Relaxed surfaces of Mo3GaSi5 (Pnma)

Miller indices refer to the conventional cell with roughly a = 6.2 Å, b = 10.1 Å, c = 8.3 Å. A slab's termination, or an adsorbate's site, needn't be the most stable one. Unless it was free, the lattice is the bulk crystal's, which may come from another functional.

A (102) slab (12 Ga, 36 Mo and 60 Si atoms), relaxed in r2SCAN:
108
Lattice="9.9978 0 0 0 14.8384 0 0 0 24.6418" pbc="T T F"
Si 5.874 11.241 7.747
Si 9.122 11.241 7.747
Si 2.499 11.277 7.804
Ga 7.498 0.041 7.865
Si 0.82 0.105 8.039
Si 4.179 0.105 8.039
Ga 7.498 3.877 7.983
Si 0.85 6.91 8.047
Si 4.149 6.91 8.047
Si 7.498 6.891 8.058
Si 0.839 3.855 8.166
Si 4.16 3.855 8.166
Mo 2.499 2.018 8.506
Mo 5.766 2.001 8.501
Mo 9.231 2.001 8.501
Mo 0.805 9.456 8.549
Mo 4.193 9.456 8.549
Mo 7.498 9.461 8.532
Mo 0.764 12.543 9.12
Mo 4.235 12.543 9.12
Mo 5.776 5.337 9.217
Mo 9.22 5.337 9.217
Mo 7.498 12.51 9.193
Mo 2.499 5.317 9.279
Si 2.499 7.839 9.573
Si 5.828 7.814 9.569
Si 9.169 7.814 9.569
Ga 2.499 14.38 9.928
Si 5.844 14.431 9.889
Si 9.153 14.431 9.889
Si 5.829 10.696 10.122
Si 9.168 10.696 10.122
Ga 2.499 10.721 10.152
Si 7.498 1.546 10.313
Si 0.834 1.537 10.377
Si 4.165 1.537 10.377
Si 5.839 3.279 10.735
Si 9.157 3.279 10.735
Si 2.499 3.278 10.806
Ga 7.498 5.201 11.226
Si 0.83 8.895 11.207
Si 4.169 8.895 11.207
Si 0.829 5.18 11.273
Si 4.17 5.18 11.273
Ga 7.498 8.876 11.255
Si 7.498 11.834 11.606
Si 0.832 11.881 11.579
Si 4.167 11.881 11.579
Mo 0.771 14.394 11.941
Mo 4.228 14.394 11.941
Mo 7.498 14.399 11.887
Mo 5.769 7.046 12.037
Mo 9.228 7.046 12.037
Mo 2.499 7.095 12.019
Mo 0.77 2.803 12.605
Mo 4.229 2.803 12.605
Mo 7.498 2.754 12.623
Mo 5.77 10.295 12.701
Mo 9.227 10.295 12.701
Mo 2.499 10.289 12.754
Si 2.499 12.855 13.036
Si 5.831 12.807 13.063
Si 9.166 12.807 13.063
Ga 2.499 0.974 13.387
Si 5.829 0.955 13.435
Si 9.168 0.955 13.435
Ga 2.499 4.648 13.416
Si 5.828 4.669 13.369
Si 9.169 4.669 13.369
Si 7.498 6.572 13.836
Si 0.84 6.57 13.907
Si 4.158 6.57 13.907
Si 2.499 8.304 14.328
Si 5.832 8.313 14.265
Si 9.164 8.313 14.265
Si 0.83 13.992 14.52
Si 4.169 13.992 14.52
Ga 7.498 13.967 14.49
Ga 7.498 10.308 14.714
Si 0.845 10.257 14.753
Si 4.154 10.257 14.753
Si 0.829 2.036 15.073
Si 4.17 2.036 15.073
Si 7.498 2.011 15.069
Mo 0.777 4.513 15.425
Mo 4.222 4.513 15.425
Mo 7.498 4.532 15.363
Mo 2.499 12.178 15.449
Mo 5.762 12.145 15.522
Mo 9.234 12.145 15.522
Mo 2.499 0.389 16.11
Mo 5.804 0.394 16.093
Mo 9.192 0.394 16.093
Mo 0.767 7.849 16.14
Mo 4.232 7.849 16.14
Mo 7.498 7.832 16.136
Si 5.838 5.995 16.476
Si 9.158 5.995 16.476
Si 5.848 2.94 16.595
Si 9.148 2.94 16.595
Si 2.499 2.959 16.584
Si 5.819 9.745 16.603
Si 9.178 9.745 16.603
Ga 2.499 5.973 16.659
Ga 2.499 9.809 16.777
Si 7.498 13.411 16.838
Si 0.876 13.447 16.895
Si 4.123 13.447 16.895

A (001) slab (8 Ga, 24 Mo and 40 Si atoms), relaxed in r2SCAN:
72
Lattice="6.0837 0 0 0 9.9978 0 0 0 32.2378" pbc="T T F"
Si 4.987 7.498 7.526
Si 3.456 5.864 8.589
Si 3.456 9.132 8.589
Ga 5.956 2.499 8.959
Si 5.902 5.794 8.955
Si 5.902 9.203 8.955
Mo 1.646 0.694 9.222
Mo 1.646 4.304 9.222
Mo 1.609 7.498 9.253
Mo 4.585 0.745 10.367
Mo 4.585 4.254 10.367
Mo 4.597 7.498 10.35
Ga 2.647 2.499 10.82
Si 2.609 5.839 10.997
Si 2.609 9.157 10.997
Si 0.823 0.854 11.546
Si 0.823 4.145 11.546
Si 0.825 7.498 11.615
Si 5.225 2.499 12.166
Si 5.248 5.814 12.227
Si 5.248 9.183 12.227
Si 3.444 0.841 12.93
Si 3.444 4.157 12.93
Ga 3.445 7.498 13
Mo 1.478 5.777 13.349
Mo 1.478 9.22 13.349
Mo 1.467 2.499 13.377
Mo 4.518 2.499 14.602
Mo 4.531 5.772 14.652
Mo 4.531 9.224 14.652
Si 0.409 0.837 15.101
Si 0.409 4.162 15.101
Ga 0.4 7.498 15.076
Si 2.2 2.499 15.811
Si 2.223 5.841 15.791
Si 2.223 9.156 15.791
Si 3.861 0.842 16.447
Si 3.861 4.157 16.447
Si 3.884 7.498 16.427
Si 5.675 5.836 17.136
Si 5.675 9.161 17.136
Ga 5.684 2.499 17.162
Mo 1.552 0.774 17.586
Mo 1.552 4.225 17.586
Mo 1.566 7.498 17.635
Mo 4.606 0.778 18.889
Mo 4.606 4.221 18.889
Mo 4.617 7.498 18.86
Ga 2.639 2.499 19.238
Si 2.64 5.84 19.308
Si 2.64 9.156 19.308
Si 0.835 0.815 20.011
Si 0.835 4.184 20.011
Si 0.858 7.498 20.072
Si 5.259 2.499 20.623
Si 5.26 5.853 20.691
Si 5.26 9.144 20.691
Si 3.475 0.84 21.241
Si 3.475 4.158 21.241
Ga 3.437 7.498 21.418
Mo 1.486 2.499 21.888
Mo 1.499 5.744 21.87
Mo 1.499 9.253 21.87
Mo 4.475 2.499 22.984
Mo 4.438 5.693 23.016
Mo 4.438 9.303 23.016
Si 0.182 0.795 23.282
Si 0.182 4.204 23.282
Ga 0.128 7.498 23.279
Si 2.628 0.865 23.649
Si 2.628 4.133 23.649
Si 1.097 2.499 24.712

A (101) slab (12 Ga, 36 Mo and 60 Si atoms), relaxed in r2SCAN:
108
Lattice="9.9978 0 0 0 10.4472 0 0 0 28.9186" pbc="T T F"
Mo 5.828 3.741 7.535
Mo 9.169 3.741 7.535
Mo 2.499 3.817 7.534
Ga 7.498 5.67 7.515
Si 0.817 5.521 7.658
Si 4.182 5.521 7.658
Ga 2.499 1.151 8.034
Si 5.825 1.241 8.069
Si 9.172 1.241 8.069
Si 0.845 8.437 8.681
Si 4.154 8.437 8.681
Si 7.498 8.391 8.668
Si 7.498 2.697 9.049
Si 0.823 2.696 9.051
Si 4.176 2.696 9.051
Mo 2.499 6.566 9.205
Mo 5.768 6.611 9.189
Mo 9.229 6.611 9.189
Mo 0.774 0.257 9.833
Mo 4.225 0.257 9.833
Mo 7.498 0.281 9.795
Si 5.848 4.205 10.008
Si 9.148 4.205 10.008
Si 2.499 4.156 10.059
Si 2.499 8.902 10.382
Si 5.837 8.861 10.37
Si 9.159 8.861 10.37
Si 0.833 5.808 11.086
Si 4.166 5.808 11.086
Ga 7.498 5.848 11.057
Mo 0.773 3.116 11.575
Mo 4.226 3.116 11.575
Mo 7.498 3.072 11.596
Ga 2.499 1.075 11.688
Si 5.831 1.057 11.721
Si 9.166 1.057 11.721
Ga 7.498 9.335 12.28
Si 0.83 9.364 12.254
Si 4.169 9.364 12.254
Mo 5.769 7.323 12.395
Mo 9.227 7.323 12.395
Mo 2.499 7.362 12.389
Ga 2.499 4.598 12.942
Si 5.828 4.632 12.928
Si 9.169 4.632 12.928
Si 7.498 1.522 13.599
Si 0.841 1.565 13.599
Si 4.158 1.565 13.599
Si 0.84 6.243 13.996
Si 4.159 6.243 13.996
Si 7.498 6.256 13.952
Mo 2.499 10.131 14.14
Mo 5.773 10.155 14.102
Mo 9.224 10.155 14.102
Mo 0.774 3.835 14.817
Mo 4.225 3.835 14.817
Mo 7.498 3.859 14.779
Si 5.839 7.747 14.922
Si 9.157 7.747 14.922
Si 2.499 7.734 14.966
Si 2.499 2.021 15.319
Si 5.84 1.978 15.32
Si 9.157 1.978 15.32
Si 0.829 9.358 15.991
Si 4.17 9.358 15.991
Ga 7.498 9.392 15.976
Mo 7.498 6.628 16.53
Mo 0.77 6.667 16.524
Mo 4.228 6.667 16.524
Ga 2.499 4.655 16.639
Si 5.828 4.626 16.664
Si 9.168 4.626 16.664
Si 0.832 2.485 17.198
Si 4.167 2.485 17.198
Ga 7.498 2.467 17.23
Mo 5.772 0.427 17.344
Mo 9.225 0.427 17.344
Mo 2.499 0.47 17.323
Si 5.831 8.181 17.833
Si 9.165 8.181 17.833
Ga 2.499 8.142 17.861
Si 0.838 5.129 18.549
Si 4.16 5.129 18.549
Si 7.498 5.088 18.536
Si 0.849 9.785 18.91
Si 4.149 9.785 18.91
Si 7.498 9.834 18.86
Mo 2.499 3.261 19.123
Mo 5.773 3.285 19.085
Mo 9.224 3.285 19.085
Mo 0.769 7.379 19.73
Mo 4.23 7.379 19.73
Mo 7.498 7.424 19.714
Si 2.499 0.846 19.87
Si 5.822 0.846 19.868
Si 9.175 0.846 19.868
Si 5.844 5.553 20.238
Si 9.153 5.553 20.238
Si 2.499 5.599 20.251
Si 0.826 2.302 20.85
Si 4.173 2.302 20.85
Ga 7.498 2.392 20.885
Si 5.816 8.469 21.261
Si 9.181 8.469 21.261
Ga 2.499 8.32 21.404
Mo 0.829 10.248 21.384
Mo 4.17 10.248 21.384
Mo 7.498 10.173 21.385

A (010) slab (8 Ga, 24 Mo and 40 Si atoms), relaxed in r2SCAN with the first 36 atoms held:
72
Lattice="6.0837 0 0 0 8.4931 0 0 0 32.9175" pbc="T T F"
Ga 5.672 1.053 12.289
Ga 2.631 3.194 12.289
Si 5.237 4.547 12.289
Mo 1.466 5.767 12.289
Mo 4.508 6.973 12.289
Si 2.196 8.192 12.289
Si 3.859 0.336 13.947
Si 0.817 3.911 13.947
Mo 1.555 1.478 14.019
Mo 4.597 2.769 14.019
Si 3.461 5.26 13.958
Si 0.419 7.479 13.958
Si 5.664 1.014 15.618
Si 2.622 3.233 15.618
Si 5.267 4.582 15.63
Mo 1.486 5.724 15.558
Mo 4.528 7.015 15.558
Si 2.225 8.157 15.63
Si 3.888 0.301 17.288
Mo 1.576 1.52 17.288
Mo 4.617 2.727 17.288
Si 0.846 3.946 17.288
Ga 3.453 5.299 17.288
Ga 0.411 7.44 17.288
Si 5.267 4.582 18.946
Si 2.225 8.157 18.946
Si 5.664 1.014 18.957
Si 2.622 3.233 18.957
Mo 1.486 5.724 19.018
Mo 4.528 7.015 19.018
Si 3.859 0.336 20.629
Mo 1.555 1.478 20.557
Mo 4.597 2.769 20.557
Si 0.817 3.911 20.629
Si 3.461 5.26 20.617
Si 0.419 7.479 20.617
Si 3.886 0.363 7.331
Si 0.845 3.883 7.331
Ga 3.307 4.973 7.253
Ga 0.265 7.767 7.253
Mo 1.607 1.54 7.411
Mo 4.648 2.707 7.411
Si 5.266 4.591 8.938
Si 2.225 8.148 8.938
Si 5.663 1.057 8.994
Si 2.621 3.19 8.994
Mo 1.466 5.753 9.002
Mo 4.508 6.986 9.002
Si 3.863 0.32 10.633
Mo 1.567 1.479 10.57
Mo 4.609 2.767 10.57
Si 0.821 3.927 10.633
Si 3.454 5.252 10.607
Si 0.412 7.488 10.607
Ga 5.68 1.039 22.303
Ga 2.638 3.207 22.303
Si 5.234 4.536 22.278
Mo 1.463 5.77 22.286
Mo 4.505 6.97 22.286
Si 2.192 8.204 22.278
Si 3.473 5.319 23.949
Si 0.431 7.421 23.949
Si 3.827 0.334 23.958
Mo 1.566 1.482 24.044
Mo 4.608 2.765 24.044
Si 0.785 3.913 23.958
Si 5.751 0.74 25.465
Si 2.709 3.507 25.465
Mo 1.502 5.733 25.498
Mo 4.544 7.007 25.498
Si 5.265 4.649 25.63
Si 2.224 8.09 25.63

A (102) slab (12 Ga, 36 Mo and 60 Si atoms), relaxed in RPBE:
108
Lattice="10.0954 0 0 0 14.9929 0 0 0 24.7513" pbc="T T F"
Si 5.938 11.347 7.747
Si 9.205 11.347 7.747
Ga 7.572 0.012 7.83
Si 2.524 11.39 7.808
Si 0.823 0.088 8.043
Si 4.224 0.088 8.043
Ga 7.572 3.909 7.971
Si 0.859 6.98 8.053
Si 4.188 6.98 8.053
Si 7.572 6.958 8.07
Si 0.85 3.875 8.193
Si 4.198 3.875 8.193
Mo 2.524 2.024 8.525
Mo 5.817 2.008 8.516
Mo 9.326 2.008 8.516
Mo 0.81 9.547 8.566
Mo 4.237 9.547 8.566
Mo 7.572 9.551 8.553
Mo 0.762 12.663 9.141
Mo 4.286 12.663 9.141
Mo 5.827 5.388 9.241
Mo 9.316 5.388 9.241
Mo 7.572 12.627 9.224
Mo 2.524 5.369 9.306
Si 2.524 7.911 9.605
Si 5.88 7.885 9.601
Si 9.263 7.885 9.601
Si 5.905 14.566 9.922
Si 9.238 14.566 9.922
Ga 2.524 14.503 9.965
Ga 2.524 10.821 10.185
Si 5.887 10.798 10.155
Si 9.256 10.798 10.155
Si 7.572 1.552 10.343
Si 0.841 1.545 10.415
Si 4.207 1.545 10.415
Si 2.524 3.308 10.84
Si 5.897 3.309 10.764
Si 9.246 3.309 10.764
Si 0.838 5.234 11.313
Si 4.209 5.234 11.313
Ga 7.572 5.262 11.263
Si 0.84 8.976 11.262
Si 4.207 8.976 11.262
Ga 7.572 8.956 11.318
Si 0.838 12.006 11.624
Si 4.209 12.006 11.624
Si 7.572 11.953 11.656
Mo 7.572 14.543 11.935
Mo 0.771 14.539 11.991
Mo 4.277 14.539 11.991
Mo 5.818 7.113 12.093
Mo 9.325 7.113 12.093
Mo 2.524 7.165 12.073
Mo 0.77 2.832 12.658
Mo 4.277 2.832 12.658
Mo 7.572 2.78 12.678
Mo 2.524 10.395 12.816
Mo 5.818 10.399 12.76
Mo 9.325 10.399 12.76
Si 5.886 12.932 13.127
Si 9.257 12.932 13.127
Si 2.524 12.985 13.095
Ga 2.524 0.989 13.433
Si 5.886 4.711 13.438
Si 9.257 4.711 13.438
Si 5.888 0.969 13.489
Si 9.255 0.969 13.489
Ga 2.524 4.683 13.489
Si 7.572 6.637 13.911
Si 0.85 6.636 13.988
Si 4.198 6.636 13.988
Si 5.888 8.4 14.337
Si 9.255 8.4 14.337
Si 2.524 8.393 14.408
Si 0.839 14.14 14.597
Si 4.209 14.14 14.597
Ga 7.572 14.117 14.566
Si 0.857 10.372 14.829
Si 4.191 10.372 14.829
Ga 7.572 10.435 14.786
Si 7.572 2.034 15.147
Si 0.832 2.06 15.15
Si 4.216 2.06 15.15
Mo 7.572 4.576 15.445
Mo 0.779 4.557 15.51
Mo 4.268 4.557 15.51
Mo 2.524 12.311 15.527
Mo 5.809 12.275 15.61
Mo 9.334 12.275 15.61
Mo 2.524 0.394 16.198
Mo 5.858 0.398 16.185
Mo 9.285 0.398 16.185
Mo 0.77 7.937 16.235
Mo 4.278 7.937 16.235
Mo 7.572 7.921 16.227
Si 5.897 6.07 16.558
Si 9.246 6.07 16.558
Si 2.524 2.987 16.681
Si 5.907 2.965 16.698
Si 9.236 2.965 16.698
Si 5.871 9.857 16.708
Si 9.272 9.857 16.708
Ga 2.524 6.036 16.78
Ga 2.524 9.933 16.921
Si 7.572 13.548 16.943
Si 0.89 13.591 17.005
Si 4.158 13.591 17.005

A (102) slab with C added as an adsorbate (1 C, 12 Ga, 36 Mo and 60 Si atoms), relaxed in RPBE with the first 54 atoms held:
109
Lattice="10.0954 0 0 0 14.9929 0 0 0 24.7513" pbc="T T F"
Si 5.938 11.347 6.497
Si 9.205 11.347 6.497
Ga 7.572 0.012 6.58
Si 2.524 11.39 6.558
Ga 7.572 3.909 6.721
Si 0.823 0.088 6.793
Si 4.224 0.088 6.793
Si 0.859 6.98 6.803
Si 4.188 6.98 6.803
Si 7.572 6.958 6.82
Si 0.85 3.875 6.943
Si 4.198 3.875 6.943
Mo 2.524 2.024 7.275
Mo 5.817 2.008 7.266
Mo 9.326 2.008 7.266
Mo 0.81 9.547 7.316
Mo 4.237 9.547 7.316
Mo 7.572 9.551 7.303
Mo 0.762 12.663 7.891
Mo 4.286 12.663 7.891
Mo 5.827 5.388 7.991
Mo 9.316 5.388 7.991
Mo 7.572 12.627 7.974
Mo 2.524 5.369 8.056
Si 2.524 7.911 8.355
Si 5.88 7.885 8.351
Si 9.263 7.885 8.351
Ga 2.524 14.503 8.715
Si 5.905 14.566 8.672
Si 9.238 14.566 8.672
Ga 2.524 10.821 8.935
Si 5.887 10.798 8.905
Si 9.256 10.798 8.905
Si 7.572 1.552 9.093
Si 0.841 1.545 9.165
Si 4.207 1.545 9.165
Si 5.897 3.309 9.514
Si 9.246 3.309 9.514
Si 2.524 3.308 9.59
Ga 7.572 5.262 10.013
Si 0.84 8.976 10.012
Si 4.207 8.976 10.012
Si 0.838 5.234 10.063
Si 4.209 5.234 10.063
Ga 7.572 8.956 10.068
Si 0.838 12.006 10.374
Si 4.209 12.006 10.374
Si 7.572 11.953 10.406
Mo 0.771 14.539 10.741
Mo 4.277 14.539 10.741
Mo 7.572 14.543 10.685
Mo 5.818 7.113 10.843
Mo 9.325 7.113 10.843
Mo 2.524 7.165 10.823
Mo 0.768 2.827 11.407
Mo 4.28 2.827 11.407
Mo 7.572 2.779 11.429
Mo 5.818 10.4 11.514
Mo 9.325 10.4 11.514
Mo 2.524 10.393 11.561
Si 5.881 12.935 11.872
Si 9.262 12.935 11.872
Si 2.524 12.993 11.85
Ga 2.524 0.984 12.192
Si 5.887 0.959 12.236
Si 9.256 0.959 12.236
Ga 2.524 4.678 12.234
Si 5.885 4.71 12.188
Si 9.258 4.71 12.188
Si 0.846 6.631 12.734
Si 4.202 6.631 12.734
Si 7.572 6.633 12.666
Si 5.895 8.398 13.088
Si 9.248 8.398 13.088
Si 2.524 8.387 13.152
Ga 7.572 14.1 13.311
Si 0.82 14.136 13.372
Si 4.227 14.136 13.372
Si 0.86 10.372 13.57
Si 4.187 10.372 13.57
Ga 7.572 10.42 13.554
Si 0.823 2.037 13.9
Si 4.225 2.037 13.9
Si 7.572 2.032 13.885
Mo 7.572 4.57 14.202
Mo 0.773 4.552 14.253
Mo 4.275 4.552 14.253
Mo 2.524 12.316 14.293
Mo 5.802 12.262 14.349
Mo 9.341 12.262 14.349
Mo 5.887 0.39 14.937
Mo 9.256 0.39 14.937
Mo 2.524 0.376 14.959
Mo 0.773 7.927 14.984
Mo 4.274 7.927 14.984
Mo 7.572 7.925 14.976
Si 5.898 6.072 15.303
Si 9.245 6.072 15.303
Si 5.917 2.942 15.445
Si 9.226 2.942 15.445
Si 2.524 3.018 15.379
Ga 2.524 6.036 15.514
Si 5.83 9.873 15.46
Si 9.313 9.873 15.46
Ga 2.524 9.881 15.656
Si 7.572 13.526 15.683
Si 0.758 13.571 15.879
Si 4.29 13.571 15.879
C 2.524 13.49 16.186

A (102) slab with C added as an adsorbate (1 C, 12 Ga, 36 Mo and 60 Si atoms), relaxed in RPBE with the first 54 atoms held:
109
Lattice="10.0954 0 0 0 14.9929 0 0 0 24.7513" pbc="T T F"
Si 5.938 11.347 6.497
Si 9.205 11.347 6.497
Ga 7.572 0.012 6.58
Si 2.524 11.39 6.558
Ga 7.572 3.909 6.721
Si 0.823 0.088 6.793
Si 4.224 0.088 6.793
Si 0.859 6.98 6.803
Si 4.188 6.98 6.803
Si 7.572 6.958 6.82
Si 0.85 3.875 6.943
Si 4.198 3.875 6.943
Mo 2.524 2.024 7.275
Mo 5.817 2.008 7.266
Mo 9.326 2.008 7.266
Mo 0.81 9.547 7.316
Mo 4.237 9.547 7.316
Mo 7.572 9.551 7.303
Mo 0.762 12.663 7.891
Mo 4.286 12.663 7.891
Mo 5.827 5.388 7.991
Mo 9.316 5.388 7.991
Mo 7.572 12.627 7.974
Mo 2.524 5.369 8.056
Si 2.524 7.911 8.355
Si 5.88 7.885 8.351
Si 9.263 7.885 8.351
Ga 2.524 14.503 8.715
Si 5.905 14.566 8.672
Si 9.238 14.566 8.672
Ga 2.524 10.821 8.935
Si 5.887 10.798 8.905
Si 9.256 10.798 8.905
Si 7.572 1.552 9.093
Si 0.841 1.545 9.165
Si 4.207 1.545 9.165
Si 5.897 3.309 9.514
Si 9.246 3.309 9.514
Si 2.524 3.308 9.59
Ga 7.572 5.262 10.013
Si 0.84 8.976 10.012
Si 4.207 8.976 10.012
Si 0.838 5.234 10.063
Si 4.209 5.234 10.063
Ga 7.572 8.956 10.068
Si 0.838 12.006 10.374
Si 4.209 12.006 10.374
Si 7.572 11.953 10.406
Mo 0.771 14.539 10.741
Mo 4.277 14.539 10.741
Mo 7.572 14.543 10.685
Mo 5.818 7.113 10.843
Mo 9.325 7.113 10.843
Mo 2.524 7.165 10.823
Mo 0.772 2.831 11.411
Mo 4.274 2.83 11.405
Mo 7.576 2.778 11.423
Mo 5.818 10.397 11.502
Mo 9.324 10.402 11.514
Mo 2.523 10.396 11.568
Si 2.528 12.987 11.845
Si 5.885 12.939 11.873
Si 9.252 12.937 11.882
Ga 2.526 0.986 12.182
Si 5.891 0.964 12.232
Si 9.254 0.961 12.241
Ga 2.522 4.684 12.239
Si 5.886 4.708 12.184
Si 9.257 4.71 12.188
Si 0.846 6.634 12.741
Si 4.195 6.63 12.732
Si 7.574 6.631 12.658
Si 5.889 8.394 13.079
Si 9.256 8.402 13.088
Si 2.517 8.39 13.158
Si 0.847 14.132 13.347
Si 4.19 14.147 13.365
Ga 7.578 14.104 13.351
Ga 7.563 10.451 13.524
Si 0.86 10.371 13.593
Si 4.187 10.359 13.565
Si 4.217 2.046 13.895
Si 7.575 2.012 13.891
Si 0.837 2.058 13.895
Mo 7.577 4.574 14.191
Mo 0.776 4.553 14.27
Mo 4.262 4.556 14.252
Mo 2.553 12.305 14.284
Mo 5.774 12.272 14.357
Mo 9.33 12.27 14.372
Mo 5.868 0.392 14.937
Mo 9.309 0.39 14.937
Mo 2.519 0.392 14.955
Mo 0.77 7.948 14.987
Mo 4.274 7.924 14.982
Mo 7.565 7.91 14.975
Si 5.893 6.071 15.287
Si 9.247 6.078 15.299
Si 9.245 2.935 15.441
Si 2.525 2.975 15.425
Si 5.912 2.989 15.417
Si 5.87 9.815 15.431
Si 9.24 9.867 15.447
Ga 2.519 6.036 15.529
Ga 2.557 9.954 15.669
Si 0.906 13.581 15.744
Si 7.658 13.531 15.827
Si 4.093 13.597 15.892
C 5.88 13.508 16.166

A (102) slab with C added as an adsorbate (1 C, 12 Ga, 36 Mo and 60 Si atoms), relaxed in RPBE with the first 54 atoms held:
109
Lattice="10.0954 0 0 0 14.9929 0 0 0 24.7513" pbc="T T F"
Si 5.938 11.347 6.497
Si 9.205 11.347 6.497
Ga 7.572 0.012 6.58
Si 2.524 11.39 6.558
Ga 7.572 3.909 6.721
Si 0.823 0.088 6.793
Si 4.224 0.088 6.793
Si 0.859 6.98 6.803
Si 4.188 6.98 6.803
Si 7.572 6.958 6.82
Si 0.85 3.875 6.943
Si 4.198 3.875 6.943
Mo 2.524 2.024 7.275
Mo 5.817 2.008 7.266
Mo 9.326 2.008 7.266
Mo 0.81 9.547 7.316
Mo 4.237 9.547 7.316
Mo 7.572 9.551 7.303
Mo 0.762 12.663 7.891
Mo 4.286 12.663 7.891
Mo 5.827 5.388 7.991
Mo 9.316 5.388 7.991
Mo 7.572 12.627 7.974
Mo 2.524 5.369 8.056
Si 2.524 7.911 8.355
Si 5.88 7.885 8.351
Si 9.263 7.885 8.351
Ga 2.524 14.503 8.715
Si 5.905 14.566 8.672
Si 9.238 14.566 8.672
Ga 2.524 10.821 8.935
Si 5.887 10.798 8.905
Si 9.256 10.798 8.905
Si 7.572 1.552 9.093
Si 0.841 1.545 9.165
Si 4.207 1.545 9.165
Si 5.897 3.309 9.514
Si 9.246 3.309 9.514
Si 2.524 3.308 9.59
Ga 7.572 5.262 10.013
Si 0.84 8.976 10.012
Si 4.207 8.976 10.012
Si 0.838 5.234 10.063
Si 4.209 5.234 10.063
Ga 7.572 8.956 10.068
Si 0.838 12.006 10.374
Si 4.209 12.006 10.374
Si 7.572 11.953 10.406
Mo 0.771 14.539 10.741
Mo 4.277 14.539 10.741
Mo 7.572 14.543 10.685
Mo 5.818 7.113 10.843
Mo 9.325 7.113 10.843
Mo 2.524 7.165 10.823
Mo 0.77 2.837 11.406
Mo 4.273 2.828 11.413
Mo 7.572 2.78 11.429
Mo 5.819 10.396 11.506
Mo 9.324 10.396 11.508
Mo 2.525 10.393 11.564
Si 5.894 12.928 11.87
Si 9.259 12.934 11.876
Si 2.517 12.989 11.851
Ga 2.515 0.985 12.18
Si 5.888 0.967 12.238
Si 9.257 0.967 12.213
Ga 2.525 4.691 12.23
Si 5.883 4.711 12.182
Si 9.254 4.719 12.182
Si 0.849 6.637 12.74
Si 4.2 6.638 12.738
Si 7.568 6.639 12.662
Si 5.887 8.401 13.088
Si 9.253 8.397 13.086
Si 2.526 8.394 13.157
Si 4.25 14.097 13.341
Ga 7.576 14.109 13.33
Si 0.832 14.076 13.379
Ga 7.563 10.411 13.535
Si 0.853 10.354 13.57
Si 4.201 10.364 13.582
Si 4.219 2.049 13.906
Si 7.567 2.027 13.902
Si 0.819 2.074 13.86
Mo 7.566 4.571 14.186
Mo 4.269 4.549 14.252
Mo 0.779 4.553 14.254
Mo 9.296 12.245 14.347
Mo 2.553 12.292 14.27
Mo 5.824 12.273 14.34
Mo 5.851 0.388 14.931
Mo 2.411 0.392 15.041
Mo 9.358 0.402 15.014
Mo 0.769 7.935 14.988
Mo 4.276 7.939 14.985
Mo 7.572 7.915 14.976
Si 5.894 6.068 15.3
Si 9.239 6.069 15.304
Si 2.523 3.016 15.399
Si 5.905 2.963 15.45
Si 9.221 2.999 15.433
Ga 2.531 6.041 15.53
Si 5.87 9.875 15.468
Si 9.265 9.852 15.466
Ga 2.527 9.936 15.674
Si 7.604 13.524 15.716
Si 4.139 13.557 15.748
Si 0.88 13.229 15.896
C 0.841 0.076 16.259

A (102) slab with O added as an adsorbate (12 Ga, 36 Mo, 1 O and 60 Si atoms), relaxed in RPBE with the first 54 atoms held:
109
Lattice="10.0954 0 0 0 14.9929 0 0 0 24.7513" pbc="T T F"
Si 5.938 11.347 6.497
Si 9.205 11.347 6.497
Ga 7.572 0.012 6.58
Si 2.524 11.39 6.558
Ga 7.572 3.909 6.721
Si 0.823 0.088 6.793
Si 4.224 0.088 6.793
Si 0.859 6.98 6.803
Si 4.188 6.98 6.803
Si 7.572 6.958 6.82
Si 0.85 3.875 6.943
Si 4.198 3.875 6.943
Mo 2.524 2.024 7.275
Mo 5.817 2.008 7.266
Mo 9.326 2.008 7.266
Mo 0.81 9.547 7.316
Mo 4.237 9.547 7.316
Mo 7.572 9.551 7.303
Mo 0.762 12.663 7.891
Mo 4.286 12.663 7.891
Mo 5.827 5.388 7.991
Mo 9.316 5.388 7.991
Mo 7.572 12.627 7.974
Mo 2.524 5.369 8.056
Si 2.524 7.911 8.355
Si 5.88 7.885 8.351
Si 9.263 7.885 8.351
Ga 2.524 14.503 8.715
Si 5.905 14.566 8.672
Si 9.238 14.566 8.672
Ga 2.524 10.821 8.935
Si 5.887 10.798 8.905
Si 9.256 10.798 8.905
Si 7.572 1.552 9.093
Si 0.841 1.545 9.165
Si 4.207 1.545 9.165
Si 5.897 3.309 9.514
Si 9.246 3.309 9.514
Si 2.524 3.308 9.59
Ga 7.572 5.262 10.013
Si 0.84 8.976 10.012
Si 4.207 8.976 10.012
Si 0.838 5.234 10.063
Si 4.209 5.234 10.063
Ga 7.572 8.956 10.068
Si 0.838 12.006 10.374
Si 4.209 12.006 10.374
Si 7.572 11.953 10.406
Mo 0.771 14.539 10.741
Mo 4.277 14.539 10.741
Mo 7.572 14.543 10.685
Mo 5.818 7.113 10.843
Mo 9.325 7.113 10.843
Mo 2.524 7.165 10.823
Mo 0.774 2.83 11.414
Mo 4.274 2.83 11.414
Mo 7.572 2.782 11.427
Mo 5.819 10.399 11.508
Mo 9.324 10.399 11.508
Mo 2.524 10.398 11.568
Si 2.524 12.989 11.848
Si 5.887 12.931 11.872
Si 9.256 12.931 11.872
Ga 2.524 0.976 12.189
Si 5.893 0.966 12.234
Si 9.251 0.966 12.234
Ga 2.524 4.689 12.239
Si 5.89 4.712 12.18
Si 9.253 4.712 12.18
Si 0.85 6.642 12.736
Si 4.197 6.642 12.736
Si 7.572 6.64 12.664
Si 5.889 8.403 13.085
Si 9.254 8.403 13.085
Si 2.524 8.397 13.157
Si 0.822 14.131 13.349
Si 4.225 14.131 13.349
Ga 7.571 14.117 13.312
Ga 7.572 10.43 13.533
Si 0.853 10.373 13.577
Si 4.195 10.373 13.577
Si 7.572 2.037 13.888
Si 0.823 2.057 13.88
Si 4.225 2.057 13.879
Mo 7.572 4.576 14.192
Mo 0.767 4.56 14.265
Mo 4.281 4.56 14.265
Mo 2.524 12.332 14.281
Mo 5.816 12.272 14.348
Mo 9.327 12.272 14.347
Mo 5.865 0.4 14.932
Mo 9.278 0.4 14.931
Mo 2.524 0.414 15.034
Mo 0.768 7.941 14.982
Mo 4.28 7.941 14.981
Mo 7.572 7.924 14.979
Si 5.905 6.071 15.323
Si 9.238 6.071 15.323
Si 5.913 2.964 15.449
Si 9.23 2.964 15.449
Si 2.524 3.14 15.419
Ga 2.524 6.047 15.541
Si 5.87 9.865 15.461
Si 9.273 9.865 15.461
Ga 2.524 9.941 15.661
Si 7.572 13.538 15.69
Si 0.866 13.586 15.756
Si 4.181 13.586 15.756
O 2.524 1.889 16.497
